Relaxed structures from a DFT study of these cases:
- (1,3-cyclohexadiene)(p-cymene)ruthenium adsorbed on amorphous Al2O3 with 7.2 OH per nm²
- the reaction O-H* + Ru(cymene)(chd) → O-Ru(cymene)(chd·H)* (Ru(cymene)(chd) = (1,3-cyclohexadiene)(p-cymene)ruthenium) on amorphous Al2O3 with 7.2 OH per nm²
- the reaction Ru(cymene)(chd) → Ru(cymene)* + chd (Ru(cymene)(chd) = (1,3-cyclohexadiene)(p-cymene)ruthenium) on amorphous Al2O3 with 7.2 OH per nm²
- the reaction O-H* + Ru(cymene)(chd) → O-Ru(chd)(cymene·H)* (Ru(cymene)(chd) = (1,3-cyclohexadiene)(p-cymene)ruthenium) on amorphous Al2O3 with 7.2 OH per nm²

They can include metastable forms and reference structures, such as a clean host or a free molecule. Learned potentials proposed many of the starting structures, and made any amorphous part.

A slab (Al36C16H36O61Ru), relaxed in r2SCAN+rVV10 with the first 52 atoms held:
150
Lattice="10.3634 0 0 -0.0736 10.699 0 0 0 35" pbc="T T F"
H 0.559 4.656 6
H 9.607 0.713 6.198
H 5.632 10.403 6.731
O 0.467 5.129 6.828
O 9.748 10.666 6.761
H 9.216 6.821 7.071
O 5.081 10.394 7.52
H 5.85 3.325 7.611
H 1.074 0.032 7.696
O 8.667 6.339 7.703
O 9.895 2.857 7.856
O 7.309 9.059 7.923
O 7.394 1.112 8.008
O 5.21 2.731 8.013
O 2.407 3.369 8.13
Al 9.449 4.684 8.081
Al 1.776 5.05 8.104
O 2.843 6.349 8.106
Al 8.641 10.293 8.097
O 1.708 0.529 8.281
Al 1.059 2.227 8.485
Al 5.694 1.061 8.626
O 7.882 4.029 8.639
O 9.609 8.793 8.656
Al 8.473 2.212 8.85
Al 5.698 9.097 8.78
Al 8.071 7.672 8.858
O 3.776 9.044 9.201
Al 3.864 3.176 9.336
O 0.419 4.942 9.326
O 9.387 0.712 9.424
Al 3.141 7.388 9.432
O 4.031 1.361 9.509
O 6.329 7.542 9.528
Al 2.936 10.63 9.5
O 5.972 10.427 9.972
Al 6.879 4.149 10.114
O 0.801 2.328 10.245
O 5.134 4.168 10.174
Al 10.305 8.272 10.16
O 1.593 7.613 10.329
O 9.011 7.104 10.36
O 7.605 2.534 10.503
O 2.728 4.054 10.619
Al 0.226 0.58 10.739
O 4.096 6.629 10.674
Al 0.954 4.024 10.782
O 1.936 10.629 10.955
O 7.274 5.504 11.122
Al 5.875 6.843 11.183
O 9.971 9.604 11.252
Al 4.009 4.947 11.604
Al 5.888 10.128 11.643
Al 8.892 5.929 11.7
O 10.055 4.547 11.953
Al 8.02 1.824 12.09
Al 1.988 7.27 12.082
O 9.745 1.326 12.213
O 6.368 8.451 12.191
O 4.384 10.532 12.502
O 6.884 0.568 12.573
O 2.475 5.652 12.565
O 5.235 5.968 12.62
O 0.27 7.427 12.669
Al 2.546 10.397 12.689
O 4.528 3.559 12.76
Al 10.088 9.128 12.897
O 2.733 8.533 13.067
O 7.649 3.14 13.178
O 2.31 1.425 13.325
O 8.609 5.922 13.511
O 0.875 10.224 13.536
Al 0.39 1.203 13.722
Al 3.496 2.589 13.823
Al 6.022 3.327 13.779
Al 9.66 4.349 13.816
Al 7.056 8.503 13.872
Al 5.328 0.231 14.044
O 8.808 8.611 13.953
O 0.309 2.918 14.33
Al 2.259 5.357 14.306
Al 5.126 6.131 14.324
O 5.071 1.91 14.504
O 0.54 5.512 14.537
Al 9.957 7.042 14.452
H 1.234 3.252 14.657
O 2.647 3.752 14.786
O 6.484 7.139 14.806
O 6.601 9.988 14.773
O 9.4 0.925 14.934
O 6.047 4.707 14.922
O 3.492 6.561 14.878
Al 2.847 8.326 14.933
O 3.869 9.979 14.915
Al 7.642 5.624 15.09
O 0.984 8.042 15.189
O 8.662 4.139 15.368
Al 8.01 10.69 15.64
Al 9.206 2.51 15.93
O 8.842 6.76 15.936
H 3.891 10.051 15.886
H 0.86 8.297 16.113
H 1.967 1.624 16.267
O 7.546 1.601 16.289
H 8.54 7.613 16.314
O 3.03 8.543 16.707
H 6.773 1.873 16.782
O 8.411 9.447 16.785
H 3.469 1.139 17.039
C 2.45 1.503 17.237
H 2.916 3.659 17.243
H 3.2 7.756 17.223
O 10.158 2.375 17.3
H 0.769 0.188 17.538
H -0.019 5.746 17.527
H 8.962 9.685 17.533
C 2.575 2.855 17.886
H 8.508 4.238 17.897
C 1.663 0.493 18.088
H 2.185 10.29 18.258
C 10.24 5.314 18.514
H 9.646 7.92 18.457
C 9.161 4.462 18.732
H 0.924 8.456 18.851
Ru 0.601 3.171 19.007
H 7.701 2.171 19.121
C 2.753 2.975 19.266
C 10.301 8.241 19.271
C 1.248 1.081 19.403
H 1.624 6.165 19.367
H 3.274 3.808 19.722
C 0.619 5.876 19.702
H 9.897 9.168 19.684
C 9.021 3.647 19.902
H 0.586 0.477 20.017
C 2.052 2.021 20.076
C 7.87 2.708 20.058
H 8.265 6.616 20.178
H 6.946 3.235 20.321
C -0.003 7.147 20.331
C 0.776 4.669 20.592
H 8.069 1.97 20.837
C 10.071 3.774 20.86
C 8.983 6.925 20.942
H 0.682 7.463 21.13
H 2.048 2.122 21.155
H 1.622 4.646 21.273
H 8.614 7.851 21.388
H 10.082 3.12 21.727
H 9 6.158 21.718

A slab (Al36C10H28O61Ru), relaxed in r2SCAN+rVV10 with the first 52 atoms held:
136
Lattice="10.3634 0 0 -0.0736 10.699 0 0 0 35" pbc="T T F"
H 0.559 4.656 6
H 9.607 0.713 6.198
H 5.632 10.403 6.731
O 0.467 5.129 6.828
O 9.748 10.666 6.761
H 9.216 6.821 7.071
O 5.081 10.394 7.52
H 5.85 3.325 7.611
H 1.074 0.032 7.696
O 8.667 6.339 7.703
O 9.895 2.857 7.856
O 7.309 9.059 7.923
O 7.394 1.112 8.008
O 5.21 2.731 8.013
O 2.407 3.369 8.13
Al 9.449 4.684 8.081
Al 1.776 5.05 8.104
O 2.843 6.349 8.106
Al 8.641 10.293 8.097
O 1.708 0.529 8.281
Al 1.059 2.227 8.485
Al 5.694 1.061 8.626
O 7.882 4.029 8.639
O 9.609 8.793 8.656
Al 8.473 2.212 8.85
Al 5.698 9.097 8.78
Al 8.071 7.672 8.858
O 3.776 9.044 9.201
Al 3.864 3.176 9.336
O 0.419 4.942 9.326
O 9.387 0.712 9.424
Al 3.141 7.388 9.432
O 4.031 1.361 9.509
O 6.329 7.542 9.528
Al 2.936 10.63 9.5
O 5.972 10.427 9.972
Al 6.879 4.149 10.114
O 0.801 2.328 10.245
O 5.134 4.168 10.174
Al 10.305 8.272 10.16
O 1.593 7.613 10.329
O 9.011 7.104 10.36
O 7.605 2.534 10.503
O 2.728 4.054 10.619
Al 0.226 0.58 10.739
O 4.096 6.629 10.674
Al 0.954 4.024 10.782
O 1.936 10.629 10.955
O 7.274 5.504 11.122
Al 5.875 6.843 11.183
O 9.971 9.604 11.252
Al 4.009 4.947 11.604
Al 5.883 10.117 11.633
Al 8.893 5.928 11.703
O 10.089 4.584 11.96
Al 8.006 1.818 12.096
Al 1.999 7.272 12.094
O 9.722 1.31 12.179
O 6.369 8.451 12.192
O 4.386 10.565 12.467
O 6.875 0.545 12.587
O 2.495 5.647 12.619
O 5.246 5.967 12.618
O 0.294 7.458 12.695
Al 2.561 10.421 12.683
O 4.467 3.6 12.802
Al 10.109 9.166 12.907
O 2.755 8.549 13.052
O 7.582 3.108 13.186
O 2.299 1.486 13.297
O 8.651 5.941 13.519
O 0.911 10.264 13.513
Al 0.392 1.254 13.679
Al 3.496 2.576 13.842
Al 5.991 3.373 13.784
Al 9.766 4.397 13.845
Al 7.074 8.527 13.865
Al 5.368 0.263 13.999
O 8.823 8.652 13.97
O 0.143 2.887 14.299
Al 5.15 6.178 14.318
Al 2.296 5.419 14.375
O 5.075 1.93 14.494
Al 9.981 7.082 14.467
O 0.592 5.558 14.592
O 6.512 7.165 14.8
O 6.591 9.994 14.791
O 3.851 10.079 14.847
O 9.4 0.799 14.861
O 6.049 4.745 14.924
O 3.527 6.645 14.88
Al 2.855 8.402 14.921
O 2.844 3.818 14.963
Al 7.668 5.643 15.094
O 1.002 8.098 15.194
O 8.674 4.18 15.388
Al 9.242 2.497 15.627
Al 8.033 10.64 15.64
H 3.815 10.168 15.819
H 2.474 3.566 15.886
O 8.861 6.792 15.931
H 0.866 8.375 16.111
O 7.697 1.585 16.334
H 8.581 7.641 16.332
O 2.999 8.735 16.683
H 6.943 1.945 16.806
H 5.034 2.619 16.797
O 8.504 9.436 16.811
O 10.32 2.23 17.053
H 4.494 5.334 17.084
H 2.297 6.559 17.34
H 3.427 8.125 17.283
H 10.131 5.6 17.442
H 10.121 1.392 17.488
C 3.649 4.925 17.63
H 8.287 9.525 17.738
C 2.478 5.579 17.766
C 4.942 2.746 17.879
Ru 1.683 2.878 17.986
H 5.857 3.234 18.248
C 3.73 3.579 18.203
H 4.871 1.759 18.341
C 1.423 4.901 18.523
C 0.046 5.531 18.497
H 0.783 7.601 18.537
H 9.323 3.683 18.863
H 8.347 5.153 19.004
H 9.449 7.412 18.99
C 0.077 6.956 19.065
C 9.33 4.719 19.206
C 3.069 3.368 19.462
C 1.852 4.075 19.638
H 0.363 6.945 20.121
H 3.425 2.641 20.184
H 9.466 4.722 20.291
H 1.217 3.888 20.496

A slab (Al36C10H28O61Ru), relaxed in r2SCAN+rVV10 with the first 52 atoms held:
136
Lattice="10.3634 0 0 -0.0736 10.699 0 0 0 35" pbc="T T F"
H 0.559 4.656 6
H 9.607 0.713 6.198
H 5.632 10.403 6.731
O 0.467 5.129 6.828
O 9.748 10.666 6.761
H 9.216 6.821 7.071
O 5.081 10.394 7.52
H 5.85 3.325 7.611
H 1.074 0.032 7.696
O 8.667 6.339 7.703
O 9.895 2.857 7.856
O 7.309 9.059 7.923
O 7.394 1.112 8.008
O 5.21 2.731 8.013
O 2.407 3.369 8.13
Al 9.449 4.684 8.081
Al 1.776 5.05 8.104
O 2.843 6.349 8.106
Al 8.641 10.293 8.097
O 1.708 0.529 8.281
Al 1.059 2.227 8.485
Al 5.694 1.061 8.626
O 7.882 4.029 8.639
O 9.609 8.793 8.656
Al 8.473 2.212 8.85
Al 5.698 9.097 8.78
Al 8.071 7.672 8.858
O 3.776 9.044 9.201
Al 3.864 3.176 9.336
O 0.419 4.942 9.326
O 9.387 0.712 9.424
Al 3.141 7.388 9.432
O 4.031 1.361 9.509
O 6.329 7.542 9.528
Al 2.936 10.63 9.5
O 5.972 10.427 9.972
Al 6.879 4.149 10.114
O 0.801 2.328 10.245
O 5.134 4.168 10.174
Al 10.305 8.272 10.16
O 1.593 7.613 10.329
O 9.011 7.104 10.36
O 7.605 2.534 10.503
O 2.728 4.054 10.619
Al 0.226 0.58 10.739
O 4.096 6.629 10.674
Al 0.954 4.024 10.782
O 1.936 10.629 10.955
O 7.274 5.504 11.122
Al 5.875 6.843 11.183
O 9.971 9.604 11.252
Al 4.009 4.947 11.604
Al 5.873 10.119 11.635
Al 8.895 5.926 11.695
O 10.081 4.573 11.959
Al 8.019 1.812 12.091
Al 2.004 7.293 12.095
O 9.734 1.294 12.214
O 6.358 8.451 12.189
O 4.384 10.57 12.497
O 6.881 0.54 12.584
O 2.495 5.673 12.584
O 5.235 5.96 12.629
O 4.553 3.503 12.685
O 0.292 7.466 12.685
Al 2.553 10.439 12.674
Al 10.104 9.169 12.904
O 2.746 8.579 13.062
O 7.625 3.08 13.219
O 2.328 1.475 13.361
O 8.644 5.952 13.505
O 0.909 10.262 13.519
Al 0.421 1.253 13.726
Al 6.002 3.373 13.742
Al 3.517 2.641 13.849
Al 9.757 4.399 13.844
Al 7.066 8.514 13.86
Al 5.395 0.267 14.002
O 8.815 8.646 13.955
O 0.096 2.879 14.334
Al 2.308 5.377 14.338
Al 5.107 6.151 14.338
Al 9.974 7.07 14.437
O 5.12 1.928 14.53
O 0.591 5.554 14.572
O 6.491 7.156 14.795
O 6.629 9.993 14.791
O 3.013 3.924 14.851
O 6.053 4.731 14.909
O 3.498 6.671 14.898
Al 2.84 8.392 14.931
O 3.99 9.948 14.93
O 9.503 0.785 15.017
Al 7.645 5.66 15.07
O 0.974 8.09 15.179
O 8.649 4.215 15.38
Al 9.151 2.519 15.608
Al 8.045 10.64 15.653
O 8.86 6.797 15.93
H 4.159 9.947 15.883
H 6.669 1.942 16.112
H 0.947 8.12 16.144
O 7.566 1.612 16.237
H 1.477 3.397 16.262
H 8.541 7.645 16.297
O 2.904 8.546 16.755
O 8.382 9.466 16.9
H 2.583 9.359 17.151
O 9.875 2.492 17.311
H 4.061 3.838 17.304
H 2.624 5.868 17.296
H 9.184 9.615 17.403
H 0.379 6.537 17.652
Ru 1.277 3.358 17.827
H 4.159 1.459 17.881
H 9.215 2.326 17.99
C 3.321 3.972 18.084
C 2.485 5.103 18.054
H 8.958 5.074 18.517
C 0.365 6.303 18.722
H 8.633 6.779 18.824
C 3.775 1.615 18.89
C 1.337 5.164 18.91
C 3.008 2.899 18.968
C 9.291 5.948 19.081
H 3.151 0.763 19.165
H 1.859 7.82 19.161
H 0.182 8.367 19.35
C 0.864 7.526 19.499
H 4.628 1.636 19.576
C 2.036 3.107 20.015
C 1.222 4.226 19.997
H 9.173 5.751 20.15
H 0.902 7.315 20.571
H 1.866 2.319 20.74
H 0.415 4.32 20.712

A slab (Al36C16H36O61Ru), relaxed in r2SCAN+rVV10 with the first 52 atoms held:
150
Lattice="10.3634 0 0 -0.0736 10.699 0 0 0 35" pbc="T T F"
H 0.559 4.656 6
H 9.607 0.713 6.198
H 5.632 10.403 6.731
O 0.467 5.129 6.828
O 9.748 10.666 6.761
H 9.216 6.821 7.071
O 5.081 10.394 7.52
H 5.85 3.325 7.611
H 1.074 0.032 7.696
O 8.667 6.339 7.703
O 9.895 2.857 7.856
O 7.309 9.059 7.923
O 7.394 1.112 8.008
O 5.21 2.731 8.013
O 2.407 3.369 8.13
Al 9.449 4.684 8.081
Al 1.776 5.05 8.104
O 2.843 6.349 8.106
Al 8.641 10.293 8.097
O 1.708 0.529 8.281
Al 1.059 2.227 8.485
Al 5.694 1.061 8.626
O 7.882 4.029 8.639
O 9.609 8.793 8.656
Al 8.473 2.212 8.85
Al 5.698 9.097 8.78
Al 8.071 7.672 8.858
O 3.776 9.044 9.201
Al 3.864 3.176 9.336
O 0.419 4.942 9.326
O 9.387 0.712 9.424
Al 3.141 7.388 9.432
O 4.031 1.361 9.509
O 6.329 7.542 9.528
Al 2.936 10.63 9.5
O 5.972 10.427 9.972
Al 6.879 4.149 10.114
O 0.801 2.328 10.245
O 5.134 4.168 10.174
Al 10.305 8.272 10.16
O 1.593 7.613 10.329
O 9.011 7.104 10.36
O 7.605 2.534 10.503
O 2.728 4.054 10.619
Al 0.226 0.58 10.739
O 4.096 6.629 10.674
Al 0.954 4.024 10.782
O 1.936 10.629 10.955
O 7.274 5.504 11.122
Al 5.875 6.843 11.183
O 9.971 9.604 11.252
Al 4.009 4.947 11.604
Al 5.901 10.128 11.645
Al 8.886 5.93 11.702
O 10.057 4.552 11.958
Al 8.022 1.82 12.088
Al 1.99 7.265 12.08
O 9.749 1.329 12.213
O 6.372 8.444 12.182
O 4.394 10.531 12.497
O 6.923 0.542 12.566
O 2.461 5.64 12.558
O 5.238 5.963 12.61
O 0.284 7.447 12.698
Al 2.551 10.4 12.707
O 4.512 3.572 12.773
Al 10.082 9.142 12.898
O 2.75 8.525 13.051
O 7.634 3.119 13.188
O 2.291 1.443 13.309
O 8.621 5.939 13.515
O 0.876 10.225 13.546
Al 0.387 1.207 13.721
Al 3.478 2.598 13.824
Al 6.011 3.323 13.787
Al 9.675 4.374 13.821
Al 7.056 8.507 13.858
O 8.807 8.639 13.967
Al 5.275 0.226 14.064
O 0.29 2.917 14.348
Al 2.265 5.347 14.304
Al 5.138 6.124 14.312
O 5.048 1.909 14.497
Al 9.98 7.061 14.476
O 0.55 5.522 14.552
H 1.227 3.245 14.677
O 2.618 3.736 14.81
O 3.5 6.547 14.836
O 6.492 7.141 14.786
O 6.547 9.975 14.77
O 9.374 0.922 14.93
O 6.055 4.71 14.914
Al 2.872 8.329 14.9
O 3.693 10.074 14.864
Al 7.644 5.642 15.101
O 1.037 8.047 15.241
O 8.657 4.155 15.357
Al 7.979 10.669 15.627
H 3.519 10.376 15.777
Al 9.127 2.512 15.865
O 8.858 6.772 15.946
H 0.927 8.182 16.195
O 7.539 1.584 16.302
H 8.546 7.624 16.324
H 3.188 1.295 16.671
O 3.298 8.363 16.653
O 8.372 9.428 16.772
H 6.859 1.78 16.951
H 3.227 7.464 17.012
H 5.234 10.496 17.039
H 4.499 4.477 17.243
H 5.603 6.87 17.167
O 10.095 2.455 17.284
H 8.949 9.651 17.505
C 3.489 0.851 17.62
H 0.126 3.25 17.64
H 2.43 5.202 17.704
H 0.307 6.45 17.847
C 4.724 0.149 17.894
H 6.872 6.182 18.21
C 5.899 6.685 18.203
C 4.775 4.436 18.3
C 2.392 6.112 18.293
H 5.757 3.957 18.359
C 1.177 6.819 18.385
Ru 3.001 9.628 18.362
H 1.628 1.325 18.693
H 6.017 7.665 18.668
C 2.64 0.939 18.775
H 4.057 3.791 18.811
H 9.292 8.115 18.849
H 6.141 1.412 18.941
C 4.85 5.826 18.924
C 3.52 6.55 18.986
C 5.561 0.49 19.106
C 1.048 7.937 19.199
H 10.097 9.645 19.304
H 6.224 10.394 19.259
C 10.073 8.563 19.466
C 3.425 7.725 19.764
C 2.175 8.388 19.949
C 3.21 0.399 19.957
H 5.186 5.71 19.963
C 4.655 0.651 20.335
H 4.251 7.976 20.421
H 9.788 8.414 20.512
H 2.537 0.317 20.808
H 4.761 1.653 20.772
H 1.999 8.971 20.844
H 4.874 10.647 21.12

A slab (Al36H14O61), relaxed in r2SCAN+rVV10 with the first 52 atoms held:
111
Lattice="10.3634 0 0 -0.0736 10.699 0 0 0 35" pbc="T T F"
H 0.559 4.656 6
H 9.607 0.713 6.198
H 5.632 10.403 6.731
O 0.467 5.129 6.828
O 9.748 10.666 6.761
H 9.216 6.821 7.071
O 5.081 10.394 7.52
H 5.85 3.325 7.611
H 1.074 0.032 7.696
O 8.667 6.339 7.703
O 9.895 2.857 7.856
O 7.309 9.059 7.923
O 7.394 1.112 8.008
O 5.21 2.731 8.013
O 2.407 3.369 8.13
Al 9.449 4.684 8.081
Al 1.776 5.05 8.104
O 2.843 6.349 8.106
Al 8.641 10.293 8.097
O 1.708 0.529 8.281
Al 1.059 2.227 8.485
Al 5.694 1.061 8.626
O 7.882 4.029 8.639
O 9.609 8.793 8.656
Al 8.473 2.212 8.85
Al 5.698 9.097 8.78
Al 8.071 7.672 8.858
O 3.776 9.044 9.201
Al 3.864 3.176 9.336
O 0.419 4.942 9.326
O 9.387 0.712 9.424
Al 3.141 7.388 9.432
O 4.031 1.361 9.509
O 6.329 7.542 9.528
Al 2.936 10.63 9.5
O 5.972 10.427 9.972
Al 6.879 4.149 10.114
O 0.801 2.328 10.245
O 5.134 4.168 10.174
Al 10.305 8.272 10.16
O 1.593 7.613 10.329
O 9.011 7.104 10.36
O 7.605 2.534 10.503
O 2.728 4.054 10.619
Al 0.226 0.58 10.739
O 4.096 6.629 10.674
Al 0.954 4.024 10.782
O 1.936 10.629 10.955
O 7.274 5.504 11.122
Al 5.875 6.843 11.183
O 9.971 9.604 11.252
Al 4.009 4.947 11.604
Al 5.887 10.121 11.642
Al 8.893 5.934 11.701
O 10.054 4.546 11.953
Al 8.014 1.817 12.088
Al 1.985 7.266 12.083
O 9.743 1.331 12.209
O 6.372 8.448 12.191
O 4.388 10.533 12.499
O 6.889 0.551 12.577
O 2.475 5.649 12.568
O 5.233 5.972 12.622
O 0.261 7.417 12.658
Al 2.552 10.395 12.689
O 4.511 3.569 12.77
Al 10.095 9.12 12.898
O 2.728 8.533 13.064
O 7.628 3.124 13.177
O 2.306 1.427 13.321
O 8.61 5.925 13.511
O 0.876 10.226 13.534
Al 0.396 1.207 13.708
Al 3.491 2.587 13.831
Al 6.009 3.334 13.781
Al 9.672 4.359 13.809
Al 7.061 8.504 13.872
Al 5.344 0.233 14.043
O 8.812 8.617 13.962
O 0.303 2.915 14.342
Al 2.265 5.353 14.312
Al 5.124 6.143 14.326
O 5.07 1.911 14.496
O 0.546 5.512 14.534
Al 9.951 7.035 14.46
H 1.249 3.25 14.658
O 2.621 3.737 14.799
O 6.486 7.144 14.806
O 6.62 9.99 14.788
O 9.395 0.923 14.916
O 6.041 4.715 14.918
O 3.485 6.57 14.88
Al 2.839 8.337 14.937
O 3.884 9.99 14.903
Al 7.637 5.623 15.093
O 0.97 8.046 15.172
O 8.652 4.131 15.34
Al 8.049 10.648 15.651
Al 9.17 2.509 15.863
O 8.849 6.732 15.942
H 3.882 10.07 15.873
H 0.78 8.449 16.028
O 7.615 1.55 16.37
H 8.57 7.576 16.353
O 3.005 8.64 16.686
O 8.52 9.412 16.778
H 7.008 1.762 17.079
O 10.122 2.464 17.288
H 2.926 7.921 17.31
H 0.326 3.194 17.531
H 8.951 9.673 17.594

A slab (Al36C16H36O61Ru), relaxed in r2SCAN+rVV10 with the first 52 atoms held:
150
Lattice="10.3634 0 0 -0.0736 10.699 0 0 0 35" pbc="T T F"
H 0.559 4.656 6
H 9.607 0.713 6.198
H 5.632 10.403 6.731
O 0.467 5.129 6.828
O 9.748 10.666 6.761
H 9.216 6.821 7.071
O 5.081 10.394 7.52
H 5.85 3.325 7.611
H 1.074 0.032 7.696
O 8.667 6.339 7.703
O 9.895 2.857 7.856
O 7.309 9.059 7.923
O 7.394 1.112 8.008
O 5.21 2.731 8.013
O 2.407 3.369 8.13
Al 9.449 4.684 8.081
Al 1.776 5.05 8.104
O 2.843 6.349 8.106
Al 8.641 10.293 8.097
O 1.708 0.529 8.281
Al 1.059 2.227 8.485
Al 5.694 1.061 8.626
O 7.882 4.029 8.639
O 9.609 8.793 8.656
Al 8.473 2.212 8.85
Al 5.698 9.097 8.78
Al 8.071 7.672 8.858
O 3.776 9.044 9.201
Al 3.864 3.176 9.336
O 0.419 4.942 9.326
O 9.387 0.712 9.424
Al 3.141 7.388 9.432
O 4.031 1.361 9.509
O 6.329 7.542 9.528
Al 2.936 10.63 9.5
O 5.972 10.427 9.972
Al 6.879 4.149 10.114
O 0.801 2.328 10.245
O 5.134 4.168 10.174
Al 10.305 8.272 10.16
O 1.593 7.613 10.329
O 9.011 7.104 10.36
O 7.605 2.534 10.503
O 2.728 4.054 10.619
Al 0.226 0.58 10.739
O 4.096 6.629 10.674
Al 0.954 4.024 10.782
O 1.936 10.629 10.955
O 7.274 5.504 11.122
Al 5.875 6.843 11.183
O 9.971 9.604 11.252
Al 4.009 4.947 11.604
Al 5.884 10.108 11.635
Al 8.894 5.935 11.702
O 10.05 4.556 11.94
Al 8.007 1.816 12.089
Al 1.988 7.263 12.082
O 9.723 1.309 12.203
O 6.382 8.455 12.215
O 4.386 10.522 12.485
O 6.862 0.558 12.58
O 2.485 5.648 12.575
O 5.235 5.979 12.624
O 0.266 7.406 12.651
Al 2.549 10.401 12.692
O 4.518 3.568 12.75
Al 10.099 9.113 12.897
O 2.715 8.539 13.067
O 7.638 3.139 13.166
O 2.333 1.409 13.34
O 8.613 5.904 13.52
O 0.856 10.235 13.553
Al 0.355 1.21 13.718
Al 3.504 2.589 13.819
Al 6.017 3.356 13.757
Al 9.667 4.336 13.806
Al 7.082 8.536 13.906
Al 5.386 0.243 13.998
O 8.829 8.579 13.955
O 0.363 2.938 14.187
Al 2.278 5.349 14.318
Al 5.133 6.163 14.326
Al 9.962 7.023 14.45
O 5.095 1.918 14.465
O 0.556 5.503 14.542
H 1.263 3.246 14.552
O 2.69 3.75 14.826
O 6.493 7.164 14.83
O 6.656 10.039 14.82
O 9.335 1 14.928
O 6.047 4.727 14.901
O 3.491 6.582 14.883
Al 2.847 8.345 14.938
O 3.931 9.961 14.889
Al 7.648 5.62 15.093
O 0.975 8.044 15.177
O 8.655 4.107 15.361
Al 8.088 0.068 15.781
O 8.869 6.721 15.946
H 0.715 8.564 15.947
H 3.939 10.079 15.853
Al 9.057 2.491 16.007
H 8.595 7.58 16.329
H 4.932 1.327 16.442
O 7.683 1.544 16.718
O 3.029 8.63 16.701
O 8.563 9.405 16.758
H 0.761 3.125 16.889
O 0.024 2.56 17.13
H 6.154 9.876 17.132
H 7.194 4.995 17.303
H 2.788 7.904 17.276
C 4.896 0.92 17.444
H 5.08 6.3 17.376
H 4.761 4.568 17.501
H 8.89 9.639 17.629
C 5.603 10.481 17.839
C 5.218 5.419 18.009
H 3.862 2.592 18.243
H 7.151 7.313 18.222
C 6.7 5.191 18.266
H 9.04 3.82 18.351
C 4.298 1.629 18.494
Ru 6.521 1.587 18.656
H 4.678 5.613 18.94
H 8.432 6.341 18.946
C 7.35 6.449 18.86
C 7.033 3.987 19.109
C 5.688 10.264 19.221
H 9.452 1.627 19.274
C 8.484 3.624 19.268
H 2.676 0.623 19.405
H 6.419 9.53 19.548
C 8.56 2.159 19.589
C 3.694 0.923 19.679
H 6.937 6.651 19.854
C 6.121 3.395 19.963
H 5.101 3.756 20.005
H 8.97 4.234 20.05
H 3.88 9.481 19.989
C 4.461 10.406 20.091
H 3.586 1.624 20.511
C 7.713 1.581 20.532
C 6.432 2.21 20.704
H 8.664 10.406 20.709
H 4.746 10.466 21.145
C 8.076 0.347 21.294
H 5.723 1.813 21.418
H 7.125 10.47 21.591
H 8.613 0.631 22.204
